Relaxed structures from a DFT study of the aqueous cleavage of the Zr-O bond of ZrF3-OZr(OH)3 (a cluster model of ZrO2) by H2O2 (keeping its O-O bond); 3 further explicit waters

They can include metastable forms and fragments. Learned potentials proposed many of the starting structures.

The reactants' complex (3 F, 11 H, 9 O and 2 Zr atoms, singlet), relaxed in B3LYP-D4 in a continuum of water:
25
pbc="F F F"
O 1.859 1.879 -2.468
Zr 0.511 1.423 -1.094
O -1.019 0.329 -1.898
O -0.152 3.034 -0.099
O 1.164 0.154 0.212
Zr 0.652 -1.508 1.213
F 1.086 -2.859 -0.215
F -0.425 -2.778 2.345
F 2.364 -1.83 2.154
O 0.25 -1.701 -3.198
O -0.266 -2.888 -2.562
O -0.104 -0.077 2.742
O -1.365 -1.321 0.159
O -0.175 2.517 2.556
H 2.729 1.492 -2.642
H -1.777 0.72 -2.36
H -0.055 3.957 -0.377
H -0.283 -0.972 -2.781
H 0.246 -2.924 -1.72
H -0.634 -0.35 3.506
H -0.142 0.933 2.671
H -1.892 -2.117 -0.01
H -1.384 -0.763 -0.67
H -0.2 2.774 1.596
H -0.988 2.878 2.941

The products' complex (3 F, 11 H, 9 O and 2 Zr atoms, singlet), relaxed in B3LYP-D4 in a continuum of water:
25
pbc="F F F"
O -0.862 3.186 -1.085
Zr 0.014 1.428 -1.209
O 0.578 -0.752 -1.566
O 1.15 1.454 0.481
O -1.552 0.863 -2.834
Zr 0.265 -2.117 2.33
F 0.412 -2.519 0.342
F 1.273 -2.106 4.049
F -0.164 -4.066 2.618
O -1.683 -1.675 2.665
O -0.927 -0.43 2.365
O 1.353 1.798 -2.624
O -1.545 0.365 0.001
O 1.921 -0.674 1.748
H -1.656 3.615 -0.742
H 1.383 -0.945 -2.071
H 1.019 2.145 1.147
H 1.643 0.162 1.239
H 2.5 -0.378 2.468
H -2.47 1.146 -2.692
H 1.899 1.254 -3.207
H -2.143 -0.279 -0.406
H -1.597 -0.068 -3.107
H -1.321 0.032 0.942
H 0.507 -1.439 -0.852

An intermediate (3 F, 11 H, 9 O and 2 Zr atoms, singlet), relaxed in B3LYP-D4 in a continuum of water:
25
pbc="F F F"
O -1.136 -0.517 -1.732
Zr -1.643 0.67 -0.199
O -3.321 1.735 -0.111
O -2.576 -1.001 0.94
O -0.204 0.589 1.104
Zr 1.751 0.139 1.023
F 3.666 -0.1 0.333
F 1.594 -1.734 1.797
F 2.324 0.959 2.738
O 2.976 2.006 -1.176
O 1.89 1.872 -0.233
O -0.482 2.375 -1.055
O 1.378 -1.014 -0.965
O -0.884 -2.86 1.679
H -1.58 -0.694 -2.573
H -3.615 2.348 0.578
H -1.955 -1.751 1.216
H 3.588 1.3 -0.874
H -3.413 -1.398 0.651
H -0.588 2.644 -1.98
H 0.515 2.262 -0.858
H 2.034 -0.856 -1.663
H 0.483 -0.91 -1.392
H 0.023 -2.48 1.719
H -0.827 -3.581 1.033

An intermediate (3 F, 11 H, 9 O and 2 Zr atoms, singlet), relaxed in B3LYP-D4 in a continuum of water:
25
pbc="F F F"
O -2.206 0.335 -2.444
Zr -0.502 0.566 -1.446
O -1.592 -0.559 0.17
O 0.378 1.825 -2.631
O 1.206 0.125 -0.189
Zr 1.79 -1.431 1.208
F 3.181 -0.081 1.763
F 2.893 -2.9 1.99
F 1.496 -2.623 -0.455
O 0.54 -0.838 2.728
O -0.132 -1.845 1.862
O -0.976 2.194 -0.031
O 0.183 -1.379 -2.291
O -0.729 1.538 2.461
H -2.928 -0.302 -2.349
H -2.421 -1.02 -0.023
H 0.837 2.573 -3.03
H -0.249 0.668 2.547
H -0.209 2.171 2.979
H 1.735 0.93 -0.065
H -0.872 1.974 0.96
H 0.696 -1.96 -1.659
H -0.57 3.062 -0.184
H -0.463 -1.939 -2.751
H -1.089 -1.083 0.881

An intermediate (3 F, 11 H, 9 O and 2 Zr atoms, singlet), relaxed in B3LYP-D4 in a continuum of water:
25
pbc="F F F"
O -0.313 0.17 -3.201
Zr 0.571 0.532 -1.452
O -0.232 2.366 -0.955
O 2.349 1.051 -2.129
O -1.101 -0.407 -0.39
Zr -2.116 -0.016 1.474
F -3.132 0.067 3.188
F -3.835 0.029 0.484
F -1.349 -1.781 2.062
O -0.835 1.513 2.016
O -1.735 2.151 1.042
O 1.347 -1.619 -1.262
O 1.4 0.613 0.719
O 1.254 -2.07 1.367
H -1.217 -0.117 -3.392
H -1.125 2.301 0.197
H 3.304 1.033 -1.995
H 0.327 -2.111 1.69
H 1.763 -2.705 1.893
H -1.45 -1.17 -0.876
H 2.224 -1.8 -1.635
H 0.711 1.052 1.276
H 1.357 -1.96 -0.326
H 1.512 -0.283 1.112
H 0.322 3.16 -0.909

An intermediate (3 F, 11 H, 9 O and 2 Zr atoms, singlet), relaxed in B3LYP-D4 in a continuum of water:
25
pbc="F F F"
O 1.793 -0.47 -1.38
Zr 1.458 1.06 -0.059
O 3.225 1.013 0.778
O 1.595 2.934 -0.769
O -0.544 1.131 -1.046
Zr -2.339 0.006 -1.015
F -3.841 -1.112 -0.351
F -3.457 1.593 -1.336
F -2.323 -0.643 -2.873
O -0.069 -2.272 -1.548
O -1.012 -1.803 -0.577
O 0.409 0.644 1.687
O -2.076 0.337 1.172
O 0.129 -2.064 1.7
H 2.661 -0.901 -1.374
H 4.11 1.035 1.155
H 2.392 3.466 -0.631
H 0.662 -1.565 -1.513
H -0.568 -1.962 0.337
H -0.599 1.903 -1.633
H 0.684 1.041 2.527
H -2.504 -0.248 1.816
H -1.119 0.503 1.483
H 0.982 -2.521 1.626
H 0.352 -1.106 1.826

An intermediate (3 F, 11 H, 9 O and 2 Zr atoms, singlet), relaxed in B3LYP-D4 in a continuum of water:
25
pbc="F F F"
O 0.112 -0.085 -2.919
Zr 1.139 0.205 -1.258
O 0.204 2.202 -0.803
O 2.768 1.038 -1.991
O -1.056 -0.371 -0.224
Zr -1.971 0.361 1.847
F -3.055 0.629 3.47
F -3.536 0.598 0.621
F -1.203 -1.402 2.376
O -0.294 1.471 2.333
O -1.167 2.214 1.38
O 1.706 -1.718 -0.937
O 1.648 0.484 0.923
O -0.676 -2.902 -0.483
H -0.783 -0.357 -3.162
H -0.352 2.272 0.048
H 3.587 1.315 -1.555
H 0.28 -2.681 -0.64
H -0.699 -3.382 0.36
H -1.702 -0.107 -0.904
H 2.38 -1.974 -0.291
H 0.936 0.899 1.514
H -1.032 -1.396 -0.268
H 1.983 -0.294 1.396
H 0.783 2.98 -0.834
